Relaxed point defects in Si2Ge (P-6m2)

Each is one defect in a periodic cell, named by the atoms that it adds and removes. Nearby atoms may have rearranged, and its site needn't be the most stable one. Unless it was free, the lattice is the bulk crystal's, which may come from another functional.

One Ge vacancy (Ge27Si56, charge -2), loosely relaxed in r2SCAN:
83
Lattice="-7.7668 -6.7263 0 1.9417 -10.0894 0 -1.9417 -3.3631 19.2701" pbc="T T T"
Si -5.838 -14.572 1.175
Si -3.89 -11.208 1.209
Si -0.004 -11.212 1.209
Si -5.826 -7.85 1.179
Si -1.943 -7.845 1.197
Si -3.884 -4.483 1.184
Si -0.004 -4.481 1.205
Si -5.826 -5.608 1.926
Si -5.821 -12.342 1.992
Si -1.941 -12.342 2.001
Si -3.876 -8.965 1.994
Si 0.005 -8.974 1.991
Si -1.94 -5.608 1.991
Si 0.013 -2.239 1.997
Si -5.846 -5.594 4.273
Si -5.83 -12.367 4.373
Si -1.953 -12.36 4.388
Si -7.744 -8.955 4.383
Si -3.885 -8.954 4.378
Si 0.015 -8.976 4.371
Si -1.956 -5.602 4.372
Si -3.904 -11.21 5.14
Si -0.014 -11.23 5.146
Si -1.929 -7.846 5.147
Si -0.002 -4.478 5.129
Si -5.823 -14.601 5.182
Si -5.814 -7.79 5.156
Si -3.934 -4.527 5.169
Ge -7.735 -11.149 7.546
Ge -5.399 -14.883 7.628
Ge -0.049 -11.301 7.572
Ge -3.947 -11.199 7.563
Ge -1.854 -7.815 7.575
Ge -5.7 -7.316 7.583
Ge -4.309 -4.852 7.608
Ge -5.863 -12.489 8.381
Ge -2.055 -12.502 8.405
Ge 0.11 -8.974 8.387
Ge -3.904 -8.864 8.399
Ge -7.618 -8.805 8.393
Ge -2.03 -5.505 8.377
Ge -3.876 -15.688 10.437
Ge -5.839 -12.381 10.847
Ge 0.029 -8.964 10.849
Ge -1.965 -5.562 10.849
Ge -1.96 -12.377 10.858
Ge -7.71 -8.931 10.858
Ge -3.899 -8.943 10.859
Ge -5.731 -14.645 11.721
Ge -7.763 -11.196 11.716
Ge -3.906 -11.205 11.703
Ge -0.012 -11.223 11.703
Ge -1.932 -7.826 11.707
Ge -5.812 -7.71 11.722
Ge -3.994 -4.551 11.727
Si -5.822 -14.578 14.139
Si -1.967 -14.579 14.143
Si -7.775 -11.204 14.139
Si -3.899 -11.205 14.129
Si -0.013 -11.21 14.131
Si -5.829 -7.822 14.141
Si -1.945 -7.838 14.13
Si -7.762 -15.693 14.911
Si -5.826 -12.34 14.914
Si -1.949 -12.337 14.909
Si -7.763 -8.962 14.91
Si -3.882 -8.963 14.909
Si -1.949 -5.602 14.916
Si -3.886 -15.691 14.96
Si -7.764 -15.694 17.292
Si -3.879 -15.693 17.323
Si -5.819 -12.337 17.294
Si -1.942 -12.336 17.29
Si -7.765 -8.968 17.29
Si -3.878 -8.97 17.291
Si -1.941 -5.608 17.296
Si -7.779 -17.931 18.073
Si -5.833 -14.572 18.1
Si -1.944 -14.571 18.101
Si -7.771 -11.211 18.075
Si -3.889 -11.208 18.087
Si -5.827 -7.846 18.083
Si -1.949 -7.844 18.091

One Si vacancy (Ge28Si55, charge -2), loosely relaxed in r2SCAN:
83
Lattice="-7.7668 -6.7263 0 1.9417 -10.0894 0 -1.9417 -3.3631 19.2701" pbc="T T T"
Si -5.822 -14.584 1.212
Si -3.885 -11.219 1.23
Si 0.008 -11.214 1.228
Si -1.937 -7.854 1.224
Si -5.82 -7.847 1.226
Si -3.884 -4.49 1.225
Si 0.003 -4.493 1.23
Si -5.816 -12.353 2.017
Si -1.928 -12.339 2.018
Si -3.871 -8.981 2.017
Si 0.013 -8.976 2.007
Si -5.816 -5.613 2.008
Si -1.934 -5.618 2.015
Si 0.018 -2.253 2.018
Si -5.822 -12.401 4.39
Si -1.928 -12.346 4.402
Si -7.748 -8.977 4.402
Si -3.875 -8.993 4.399
Si 0.042 -8.954 4.372
Si -5.844 -5.597 4.373
Si -1.928 -5.63 4.394
Si 0.011 -11.193 5.144
Si -3.888 -4.507 5.145
Si 0.015 -4.506 5.148
Si -3.907 -11.25 5.155
Si -1.929 -7.879 5.156
Si -5.808 -7.836 5.154
Ge -5.822 -14.606 5.485
Ge -4.029 -11.366 7.583
Ge -7.76 -11.296 7.572
Ge 0.107 -11.039 7.564
Ge -1.846 -7.938 7.587
Ge -5.782 -7.685 7.58
Ge -4.002 -4.479 7.567
Ge -4.358 -15.359 8.284
Ge 0.45 -8.58 8.328
Ge -5.96 -12.833 8.391
Ge -1.897 -12.245 8.405
Ge -7.701 -8.963 8.413
Ge -3.907 -9.017 8.425
Ge -2.04 -5.63 8.396
Ge -3.892 -15.663 10.783
Ge -5.839 -12.384 10.848
Ge 0.056 -8.92 10.807
Ge -1.924 -12.312 10.868
Ge -7.739 -8.967 10.872
Ge -3.879 -8.971 10.879
Ge -1.962 -5.598 10.863
Ge -7.768 -11.221 11.744
Ge -3.908 -11.22 11.732
Ge 0.014 -11.17 11.724
Ge -5.817 -7.798 11.743
Ge -1.918 -7.848 11.741
Ge -3.914 -4.477 11.75
Ge -5.803 -14.588 11.845
Si -5.829 -14.569 14.229
Si -1.952 -14.567 14.168
Si -7.777 -11.21 14.167
Si -3.897 -11.212 14.159
Si -0.004 -11.195 14.154
Si -5.829 -7.834 14.163
Si -1.944 -7.841 14.163
Si -1.939 -12.328 14.941
Si -7.764 -8.966 14.939
Si -3.88 -8.969 14.939
Si -1.944 -5.606 14.95
Si -7.77 -15.694 14.967
Si -3.876 -15.695 14.972
Si -5.827 -12.327 14.966
Si -7.763 -15.701 17.338
Si -3.87 -15.701 17.342
Si -5.818 -12.334 17.338
Si -1.935 -12.336 17.321
Si -7.76 -8.972 17.32
Si -3.876 -8.974 17.323
Si -1.933 -5.612 17.328
Si -7.768 -17.941 18.113
Si -5.824 -14.577 18.125
Si -1.938 -14.574 18.123
Si -7.769 -11.21 18.119
Si -3.883 -11.21 18.118
Si -5.826 -7.85 18.12
Si -1.946 -7.849 18.123

One interstitial Ge atom (Ge29Si56, charge +2), relaxed in r2SCAN:
85
Lattice="-7.7668 -6.7263 0 1.9417 -10.0894 0 -1.9417 -3.3631 19.2701" pbc="T T T"
Si -5.829 -14.575 1.181
Si -3.888 -11.213 1.18
Si -0.004 -11.205 1.184
Si -1.95 -7.851 1.181
Si -5.83 -7.844 1.183
Si -3.888 -4.481 1.181
Si -0.003 -4.486 1.182
Si -5.819 -12.34 1.945
Si -1.935 -12.331 1.946
Si -3.885 -8.975 1.944
Si -1.939 -5.612 1.936
Si 0.004 -2.245 1.947
Si 0.003 -8.968 1.952
Si -5.82 -5.607 1.95
Si -5.814 -12.335 4.314
Si -1.939 -12.323 4.315
Si -7.764 -8.967 4.321
Si -3.885 -8.972 4.315
Si 0.002 -8.966 4.326
Si -5.82 -5.605 4.324
Si -1.937 -5.605 4.301
Si -5.828 -14.572 5.081
Si -3.888 -11.207 5.082
Si -0.003 -11.203 5.081
Si -5.834 -7.843 5.082
Si -1.956 -7.839 5.067
Si -3.879 -4.475 5.058
Si -0.001 -4.489 5.056
Ge -5.819 -14.55 7.5
Ge -7.756 -11.297 7.456
Ge -3.888 -11.212 7.485
Ge -0.03 -11.206 7.5
Ge -5.81 -7.863 7.505
Ge -2.037 -7.808 7.472
Ge -3.803 -4.431 7.457
Ge -3.779 -15.658 8.358
Ge -5.792 -12.331 8.41
Ge -1.954 -12.317 8.407
Ge -7.77 -9.076 8.363
Ge -3.885 -9.002 8.412
Ge -0.074 -8.916 8.359
Ge -1.931 -5.603 8.408
Ge -5.809 -16.829 9.66
Ge -1.953 -12.318 10.849
Ge -3.766 -15.66 10.905
Ge -5.792 -12.339 10.853
Ge -7.774 -9.087 10.899
Ge -3.885 -9.005 10.852
Ge -0.083 -8.912 10.9
Ge -1.93 -5.601 10.854
Ge -5.816 -14.559 11.765
Ge -7.754 -11.306 11.814
Ge -3.888 -11.218 11.777
Ge -0.033 -11.206 11.762
Ge -5.812 -7.867 11.76
Ge -2.044 -7.804 11.797
Ge -3.798 -4.427 11.812
Si -5.829 -14.573 14.185
Si -1.938 -14.562 14.209
Si -7.768 -11.216 14.212
Si -3.888 -11.207 14.181
Si -0.003 -11.203 14.182
Si -5.834 -7.841 14.183
Si -1.958 -7.839 14.201
Si -7.766 -15.694 14.939
Si -3.879 -15.694 14.942
Si -1.939 -12.323 14.949
Si -7.764 -8.967 14.941
Si -5.813 -12.336 14.952
Si -3.887 -8.974 14.951
Si -1.939 -5.606 14.968
Si -7.765 -15.698 17.314
Si -3.878 -15.697 17.315
Si -5.82 -12.341 17.322
Si -1.934 -12.332 17.319
Si -7.764 -8.971 17.315
Si -3.887 -8.974 17.322
Si -1.939 -5.61 17.33
Si -7.77 -17.935 18.082
Si -5.831 -14.577 18.081
Si -1.946 -14.57 18.086
Si -7.77 -11.209 18.084
Si -3.888 -11.214 18.084
Si -5.834 -7.844 18.082
Si -1.949 -7.85 18.084

One interstitial Si atom (Ge28Si57, charge -2), loosely relaxed in r2SCAN:
85
Lattice="-7.7668 -6.7263 0 1.9417 -10.0894 0 -1.9417 -3.3631 19.2701" pbc="T T T"
Si -5.864 -14.552 1.198
Si -3.899 -11.184 1.17
Si -0.025 -11.203 1.176
Si -5.85 -7.827 1.196
Si -1.96 -7.829 1.168
Si -3.909 -4.479 1.188
Si -0.014 -4.466 1.18
Si -1.963 -12.325 1.935
Si -5.865 -5.574 1.949
Si -5.821 -12.308 1.952
Si -0.024 -8.963 1.955
Si -3.882 -8.936 1.955
Si -1.939 -5.591 1.955
Si -0.016 -2.227 1.956
Si -2.03 -12.428 4.283
Si -5.76 -12.178 4.304
Si -0.171 -9.092 4.304
Si -7.817 -8.95 4.321
Si -3.847 -8.88 4.315
Si -5.797 -5.65 4.306
Si -1.866 -5.588 4.319
Si -0.148 -11.329 5.024
Si -3.827 -11.086 5.035
Si -5.876 -7.857 5.092
Si -1.948 -7.799 5.095
Si -3.864 -4.555 5.07
Si 0.02 -4.461 5.082
Si -5.991 -16.017 5.519
Si -4.718 -13.822 5.536
Ge -3.876 -11.232 7.45
Ge -0.011 -11.224 7.444
Ge -7.764 -11.229 7.496
Ge -5.839 -7.859 7.499
Ge -1.966 -7.841 7.503
Ge -3.901 -4.494 7.481
Ge -5.778 -14.614 7.592
Ge -5.806 -12.327 8.403
Ge -1.934 -12.346 8.374
Ge -7.777 -8.984 8.37
Ge -3.885 -9.002 8.378
Ge -0.026 -8.994 8.37
Ge -1.939 -5.606 8.391
Ge -3.83 -15.744 8.459
Ge -1.949 -12.356 10.842
Ge -7.779 -8.98 10.84
Ge -3.878 -8.988 10.846
Ge -0.016 -8.99 10.846
Ge -3.865 -15.725 10.9
Ge -5.823 -12.327 10.865
Ge -1.934 -5.622 10.855
Ge -5.845 -14.58 11.727
Ge -7.782 -11.21 11.749
Ge -0.024 -11.223 11.741
Ge -3.888 -11.219 11.753
Ge -5.838 -7.877 11.752
Ge -1.958 -7.856 11.751
Ge -3.882 -4.491 11.76
Si -5.857 -14.539 14.149
Si -1.962 -14.536 14.17
Si -7.796 -11.171 14.163
Si -3.904 -11.172 14.165
Si -0.028 -11.178 14.155
Si -5.853 -7.821 14.165
Si -1.972 -7.807 14.167
Si -7.788 -15.66 14.928
Si -3.903 -15.662 14.925
Si -5.843 -12.293 14.925
Si -1.959 -12.296 14.937
Si -7.786 -8.932 14.94
Si -3.901 -8.929 14.939
Si -1.956 -5.566 14.942
Si -7.78 -15.666 17.301
Si -3.899 -15.669 17.298
Si -5.838 -12.295 17.296
Si -1.954 -12.303 17.306
Si -7.784 -8.938 17.309
Si -3.893 -8.933 17.302
Si -1.949 -5.571 17.306
Si -7.792 -17.908 18.092
Si -5.845 -14.54 18.069
Si -1.965 -14.55 18.076
Si -7.788 -11.178 18.09
Si -3.902 -11.177 18.069
Si -5.851 -7.823 18.083
Si -1.959 -7.813 18.078

One interstitial Si atom (Ge28Si57, charge +1, atomic moments summing to 0.3 μB), relaxed in r2SCAN:
85
Lattice="-7.7668 -6.7263 0 1.9417 -10.0894 0 -1.9417 -3.3631 19.2701" pbc="T T T"
Si -5.82 -14.567 1.196
Si -3.806 -11.184 1.173
Si 0.036 -11.248 1.163
Si -5.811 -7.844 1.185
Si -1.961 -7.833 1.198
Si 0.004 -4.467 1.207
Si -3.968 -4.432 1.165
Si -2.024 -5.551 1.946
Si -5.766 -12.299 1.96
Si -1.897 -12.312 1.982
Si -3.88 -8.956 1.987
Si 0 -9.001 1.975
Si -5.827 -5.614 1.985
Si 0.036 -2.233 1.984
Si -0.073 -6.619 3.085
Si -1.911 -12.312 4.347
Si -7.742 -8.963 4.348
Si -3.887 -8.959 4.347
Si -5.83 -5.613 4.347
Si -5.786 -12.317 4.361
Si -0.007 -8.989 4.357
Si -2.003 -5.573 4.381
Si -5.827 -14.574 5.13
Si -3.832 -11.189 5.142
Si -5.821 -7.845 5.138
Si -1.964 -7.842 5.126
Si -0.001 -4.47 5.121
Si -3.953 -4.439 5.146
Si 0.024 -11.241 5.151
Ge -5.822 -14.578 7.549
Ge -7.763 -11.229 7.546
Ge -3.867 -11.212 7.55
Ge -5.817 -7.856 7.546
Ge -1.935 -7.857 7.545
Ge 0.012 -11.232 7.552
Ge -3.883 -4.489 7.555
Ge -3.87 -15.716 8.426
Ge -5.802 -12.342 8.418
Ge -1.923 -12.346 8.434
Ge -7.742 -8.991 8.42
Ge -3.867 -8.98 8.425
Ge 0.017 -8.992 8.418
Ge -1.928 -5.625 8.422
Ge -3.871 -15.714 10.882
Ge -1.924 -12.353 10.884
Ge -5.808 -12.35 10.874
Ge -7.746 -8.996 10.876
Ge -3.868 -8.987 10.88
Ge 0.018 -8.988 10.875
Ge -1.927 -5.627 10.878
Ge 0.011 -11.224 11.748
Ge -5.822 -14.583 11.752
Ge -7.763 -11.228 11.752
Ge -3.879 -11.223 11.752
Ge -5.822 -7.861 11.753
Ge -1.936 -7.864 11.752
Ge -3.879 -4.499 11.755
Si -5.83 -14.576 14.167
Si -1.94 -14.584 14.169
Si -7.768 -11.22 14.167
Si -3.884 -11.214 14.165
Si -0.003 -11.215 14.164
Si -5.829 -7.856 14.165
Si -1.942 -7.857 14.167
Si -7.76 -15.705 14.941
Si -3.88 -15.706 14.926
Si -5.814 -12.338 14.933
Si -1.936 -12.343 14.935
Si -7.766 -8.98 14.934
Si -3.878 -8.978 14.936
Si -1.931 -5.623 14.939
Si -7.755 -15.698 17.319
Si -3.877 -15.702 17.296
Si -5.816 -12.335 17.308
Si -1.933 -12.349 17.314
Si -7.766 -8.983 17.309
Si -3.879 -8.979 17.312
Si -1.925 -5.622 17.314
Si -7.774 -17.937 18.085
Si -5.814 -14.57 18.079
Si -1.937 -14.595 18.075
Si -7.763 -11.217 18.088
Si -3.879 -11.214 18.087
Si -1.946 -7.864 18.093
Si -5.834 -7.849 18.07

One interstitial Si atom (Ge28Si57, charge -1, atomic moments summing to 0.3 μB), loosely relaxed in r2SCAN:
85
Lattice="-7.7668 -6.7263 0 1.9417 -10.0894 0 -1.9417 -3.3631 19.2701" pbc="T T T"
Si -5.863 -14.552 1.196
Si -3.9 -11.184 1.171
Si -0.023 -11.203 1.174
Si -5.849 -7.829 1.189
Si -1.962 -7.829 1.167
Si -3.904 -4.476 1.18
Si -0.016 -4.468 1.179
Si -1.962 -12.327 1.938
Si -5.857 -5.58 1.943
Si -5.824 -12.312 1.953
Si -0.025 -8.967 1.953
Si -3.886 -8.939 1.958
Si -1.941 -5.594 1.959
Si -0.014 -2.232 1.957
Si -2.034 -12.414 4.288
Si -5.773 -12.184 4.307
Si -0.159 -9.079 4.303
Si -7.819 -8.954 4.327
Si -3.857 -8.872 4.319
Si -5.782 -5.647 4.302
Si -1.88 -5.584 4.325
Si -0.147 -11.312 5.033
Si -3.845 -11.08 5.039
Si -5.886 -7.848 5.108
Si -1.947 -7.797 5.099
Si -3.87 -4.535 5.092
Si 0.013 -4.46 5.094
Si -5.976 -16.008 5.54
Si -4.709 -13.818 5.557
Ge -7.772 -11.22 7.504
Ge -3.879 -11.223 7.455
Ge -0.017 -11.221 7.455
Ge -5.84 -7.855 7.513
Ge -1.969 -7.835 7.505
Ge -3.901 -4.488 7.498
Ge -5.779 -14.607 7.617
Ge -5.811 -12.313 8.406
Ge -1.942 -12.339 8.38
Ge -7.78 -8.976 8.377
Ge -3.884 -8.998 8.381
Ge -0.035 -8.991 8.377
Ge -1.94 -5.604 8.395
Ge -3.829 -15.741 8.468
Ge -1.948 -12.351 10.842
Ge -7.779 -8.976 10.841
Ge -3.879 -8.983 10.843
Ge -0.012 -8.985 10.847
Ge -3.862 -15.72 10.903
Ge -5.822 -12.325 10.864
Ge -1.934 -5.618 10.853
Ge -5.842 -14.576 11.72
Ge -7.782 -11.206 11.741
Ge -3.887 -11.213 11.744
Ge -0.023 -11.218 11.735
Ge -5.839 -7.872 11.746
Ge -1.958 -7.851 11.741
Ge -3.88 -4.485 11.752
Si -5.852 -14.546 14.14
Si -0.024 -11.184 14.148
Si -1.959 -14.545 14.16
Si -7.792 -11.18 14.154
Si -3.901 -11.182 14.155
Si -5.85 -7.83 14.156
Si -1.968 -7.818 14.156
Si -7.783 -15.67 14.921
Si -3.9 -15.673 14.917
Si -5.84 -12.305 14.919
Si -1.955 -12.307 14.93
Si -7.785 -8.944 14.931
Si -3.898 -8.942 14.93
Si -1.953 -5.579 14.933
Si -7.779 -15.673 17.296
Si -3.898 -15.675 17.292
Si -5.838 -12.304 17.292
Si -1.952 -12.309 17.3
Si -7.783 -8.945 17.302
Si -3.892 -8.942 17.296
Si -1.95 -5.581 17.3
Si -7.79 -17.911 18.09
Si -1.964 -14.552 18.073
Si -5.846 -14.544 18.069
Si -7.788 -11.182 18.083
Si -3.902 -11.182 18.069
Si -5.847 -7.826 18.076
Si -1.958 -7.819 18.077
